Relaxed surfaces of GeC4Si3 (Pmc21)

Miller indices refer to the conventional cell with roughly a = 3.1 Å, b = 10.8 Å, c = 5.1 Å. A slab's termination, or an adsorbate's site, needn't be the most stable one. Unless it was free, the lattice is the bulk crystal's, which may come from another functional.

A (010) slab (8 C, 2 Ge and 6 Si atoms), relaxed in r2SCAN:
16
Lattice="3.1111 0 0 0 5.1135 0 0 0 22.8382" pbc="T T F"
C 0 0.641 7.079
Ge 0 2.449 7.146
Si 1.556 0.036 7.81
C 1.556 3.274 7.878
C 1.556 0.64 9.658
Si 1.556 2.542 9.675
Si 0 0.007 10.521
C 0 3.2 10.523
C 0 0.644 12.315
Si 0 2.564 12.317
C 1.556 3.196 13.18
Si 1.556 5.099 13.163
C 1.556 0.717 14.961
Si 1.556 2.593 15.028
Ge 0 5.006 15.692
C 0 3.198 15.76

A (120) slab (32 C, 8 Ge and 24 Si atoms), relaxed in r2SCAN:
64
Lattice="5.1135 0 0 0 12.445 0 0 0 22.9455" pbc="T T F"
C 3.28 2.423 7.045
C 3.283 5.453 7.142
C 3.279 8.516 7.109
C 3.198 11.611 7.058
Ge 5.003 11.658 7.101
Si 5.002 8.506 7.239
Si 4.994 2.389 7.252
Si 5.006 5.443 7.279
Ge 2.584 0.816 7.777
Si 2.614 3.915 7.837
Si 2.617 6.988 7.845
C 0.719 10.052 7.758
Si 2.591 10.057 7.78
C 0.63 0.832 7.862
C 0.709 3.906 7.876
C 0.71 6.981 7.864
C 3.119 10.055 9.645
C 3.215 0.849 9.693
Si 5.086 0.817 9.702
C 3.197 3.897 9.7
Si 5.102 3.894 9.714
C 3.199 6.978 9.702
Si 5.098 6.968 9.701
Ge 5.077 10.099 9.665
C 0.663 8.496 10.531
C 0.649 2.35 10.569
Si 2.564 2.36 10.573
C 0.647 5.434 10.572
Si 2.567 5.437 10.576
Si 2.547 8.516 10.554
C 0.574 11.722 10.585
Ge 2.543 11.688 10.562
Si 0.01 2.342 12.369
C 3.203 2.345 12.373
Si 0.007 5.418 12.373
C 3.206 5.429 12.377
C 3.13 8.502 12.361
Ge 5.1 8.536 12.384
C 3.22 11.728 12.415
Si 5.103 11.708 12.392
C 0.642 0.8 13.244
Si 2.541 0.81 13.244
C 0.64 3.882 13.246
Si 2.545 3.885 13.231
Si 2.529 6.962 13.244
C 0.658 6.93 13.252
Ge 2.52 10.124 13.28
C 0.562 10.169 13.3
Si 0.06 0.79 15.1
C 3.267 0.797 15.081
Si 0.057 3.863 15.108
C 3.266 3.873 15.07
C 3.187 6.947 15.084
Ge 0.027 6.963 15.168
Si 0.035 10.167 15.166
C 3.275 10.172 15.188
Si 2.45 2.335 15.667
Si 2.437 5.39 15.693
Si 2.446 11.718 15.707
C 0.726 2.326 15.804
Ge 2.446 8.565 15.845
C 0.723 11.708 15.836
C 0.723 5.356 15.901
C 0.641 8.613 15.887

A (110) slab (32 C, 8 Ge and 24 Si atoms), relaxed in r2SCAN with the first 24 atoms held:
64
Lattice="5.1135 0 0 0 11.2179 0 0 0 25.591" pbc="T T F"
Si 5.107 1.343 10.698
C 3.227 1.369 10.706
C 0.654 3.044 11.189
Si 2.567 3.054 11.192
C 3.136 9.43 11.414
Ge 5.103 9.471 11.425
Ge 2.546 0.021 11.936
C 0.58 0.062 11.948
Si 0.01 6.438 12.169
C 3.21 6.448 12.172
C 0.67 8.124 12.656
Si 2.55 8.15 12.663
Si 0.014 3.459 12.928
C 3.209 3.464 12.93
C 0.652 5.165 13.421
Si 2.57 5.171 13.422
C 3.227 0.506 13.695
Si 5.107 0.48 13.687
C 0.654 2.181 14.178
Si 2.567 2.191 14.181
C 3.136 8.567 14.403
Ge 5.103 8.609 14.415
C 0.58 10.417 14.937
Ge 2.546 10.376 14.925
C 3.317 5.216 7.04
Si 5.047 5.298 7.236
C 0.759 6.842 7.528
C 3.287 2.252 7.728
Si 2.496 6.666 7.654
Si 5.001 2.271 7.938
Si 2.618 3.889 8.123
C 0.712 3.889 8.16
C 3.199 10.325 8.528
Ge 5.008 10.378 8.587
Ge 2.593 0.882 8.849
C 0.638 0.916 8.916
Si 0.035 7.32 9.159
C 3.248 7.342 9.203
C 0.705 8.995 9.637
Si 2.578 9.033 9.643
C 3.203 4.328 9.943
Si 0.002 4.335 9.964
C 0.657 6.039 10.443
Si 2.574 6.026 10.447
C 3.215 5.584 15.149
Si 0.016 5.587 15.151
C 0.664 7.259 15.674
Si 2.543 7.281 15.651
Si 0.044 2.58 15.937
C 3.253 2.609 15.911
C 0.69 4.279 16.396
Si 2.596 4.293 16.422
Si 0.044 10.855 16.749
C 3.283 10.872 16.769
Si 2.455 1.283 16.901
C 0.727 1.3 17.04
C 3.188 7.714 17.461
Ge 0.032 7.752 17.537
C 0.649 9.526 17.838
Ge 2.455 9.468 17.794
Si 5.057 4.933 17.962
C 3.318 4.763 18.055
Si 2.475 6.287 18.398
C 0.758 6.348 18.671

A (100) slab (32 C, 8 Ge and 24 Si atoms), relaxed in r2SCAN with the first 32 atoms held:
64
Lattice="5.1135 0 0 0 10.7779 0 0 0 24.7887" pbc="T T F"
Si 5.107 1.847 10.061
C 3.227 1.873 10.061
C 0.654 3.617 10.061
Si 2.567 3.628 10.061
Si 0.01 7.15 10.061
C 3.21 7.16 10.061
C 0.67 8.904 10.061
Si 2.55 8.931 10.061
Ge 2.546 0.92 11.617
C 0.58 0.963 11.617
Si 0.014 4.498 11.617
C 3.209 4.504 11.617
C 0.652 6.274 11.617
Si 2.57 6.28 11.617
C 3.136 9.815 11.617
Ge 5.103 9.858 11.617
Si 5.107 1.847 13.172
C 3.227 1.873 13.172
C 0.654 3.617 13.172
Si 2.567 3.628 13.172
Si 0.01 7.15 13.172
C 3.21 7.16 13.172
C 0.67 8.904 13.172
Si 2.55 8.931 13.172
Ge 2.546 0.92 14.728
C 0.58 0.963 14.728
Si 0.014 4.498 14.728
C 3.209 4.504 14.728
C 0.652 6.274 14.728
Si 2.57 6.28 14.728
C 3.136 9.815 14.728
Ge 5.103 9.858 14.728
C 3.303 1.899 6.919
C 0.746 8.878 6.919
C 0.748 3.595 7.038
C 3.305 7.183 7.038
Si 5.025 2.032 7.159
Si 2.487 3.462 7.175
Si 5.044 7.316 7.175
Si 2.468 8.746 7.159
Ge 2.566 0.92 8.43
Ge 0.009 9.858 8.43
C 0.604 0.941 8.481
Si 0.034 4.504 8.481
C 3.241 4.521 8.501
C 0.685 6.257 8.501
Si 2.591 6.274 8.481
C 3.161 9.837 8.481
Si 0.013 1.837 16.332
C 3.253 1.885 16.327
C 0.688 3.584 16.287
Si 2.59 3.622 16.318
Si 0.034 7.156 16.318
C 3.245 7.194 16.287
C 0.697 8.892 16.327
Si 2.569 8.941 16.332
Si 5.045 4.665 17.588
Si 2.488 6.112 17.588
Ge 2.472 0.79 17.718
Ge 5.029 9.987 17.718
C 0.656 0.935 17.808
C 3.307 4.542 17.754
C 0.75 6.236 17.754
C 3.213 9.843 17.808
